Relaxed crystal structures

AgBrF4 (I4/mcm), relaxed in r2SCAN+rVV10:
{"group": "I4/mcm", "cell": {"a": 5.824, "c": 10.452}, "sites": [["Ag", "4a", 0, 0, 0.25], ["Br", "4d", 0, 0.5, 0], ["F", "16l", 0.1637, 0.6637, 0.1315]]}

AgIF4 (I4/mcm), relaxed in r2SCAN+rVV10:
{"group": "I4/mcm", "cell": {"a": 5.998, "c": 10.746}, "sites": [["Ag", "4a", 0, 0, 0.25], ["I", "4d", 0, 0.5, 0], ["F", "16l", 0.1663, 0.6663, 0.1382]]}

AgSbF4 (C2221), relaxed in r2SCAN+rVV10:
{"group": "C222_1", "cell": {"a": 7.025, "b": 6.805, "c": 7.804}, "sites": [["Sb", "4a", 0.962, 0, 0], ["Ag", "4b", 0, 0.4563, 0.25], ["F", "8c", 0.1653, 0.0222, 0.175], ["F", "8c", 0.0314, 0.2944, 0.9762]]}

SnGeF4 (C2221), relaxed in r2SCAN+rVV10:
{"group": "C222_1", "cell": {"a": 6.999, "b": 6.866, "c": 8.205}, "sites": [["Ge", "4a", 0.0086, 0, 0], ["Sn", "4b", 0, 0.4846, 0.25], ["F", "8c", 0.1954, 0.0657, 0.1529], ["F", "8c", 0.0681, 0.2944, 0.9145]]}

AgAuF4 (P4/mbm), relaxed in r2SCAN+rVV10:
{"group": "P4/mbm", "cell": {"a": 5.56, "c": 5.573}, "sites": [["Ag", "2a", 0, 0, 0], ["Au", "2c", 0, 0.5, 0.5], ["F", "8k", 0.1751, 0.6751, 0.2523]]}

LiAuF4 (P21/c), relaxed in r2SCAN+rVV10:
{"group": "P2_1/c", "cell": {"a": 5.2, "b": 6.156, "c": 4.644, "beta": 89.9}, "sites": [["Au", "2a", 0, 0, 0], ["Li", "2d", 0.5, 0, 0.5], ["F", "4e", 0.3088, 0.3794, 0.3296], ["F", "4e", 0.1971, 0.6061, 0.824]]}

AgAuF4 (C2/m), relaxed in r2SCAN+rVV10:
{"group": "C2/m", "cell": {"a": 5.82, "b": 5.721, "c": 5.41, "beta": 101.08}, "sites": [["Ag", "2a", 0, 0, 0], ["Au", "2d", 0, 0.5, 0.5], ["F", "8j", 0.1598, 0.2664, 0.7335]]}

AgBrF4 (C2/m), relaxed in r2SCAN+rVV10:
{"group": "C2/m", "cell": {"a": 5.892, "b": 6.026, "c": 5.253, "beta": 100.91}, "sites": [["Ag", "2a", 0, 0, 0], ["Br", "2d", 0, 0.5, 0.5], ["F", "8j", 0.1482, 0.2792, 0.7398]]}

CsCuF4 (P4/mmm), relaxed in r2SCAN+rVV10:
{"group": "P4/mmm", "cell": {"a": 3.827, "c": 6.321}, "sites": [["Cu", "1a", 0, 0, 0], ["Cs", "1d", 0.5, 0.5, 0.5], ["F", "2f", 0, 0.5, 0], ["F", "2g", 0, 0, 0.2889]]}
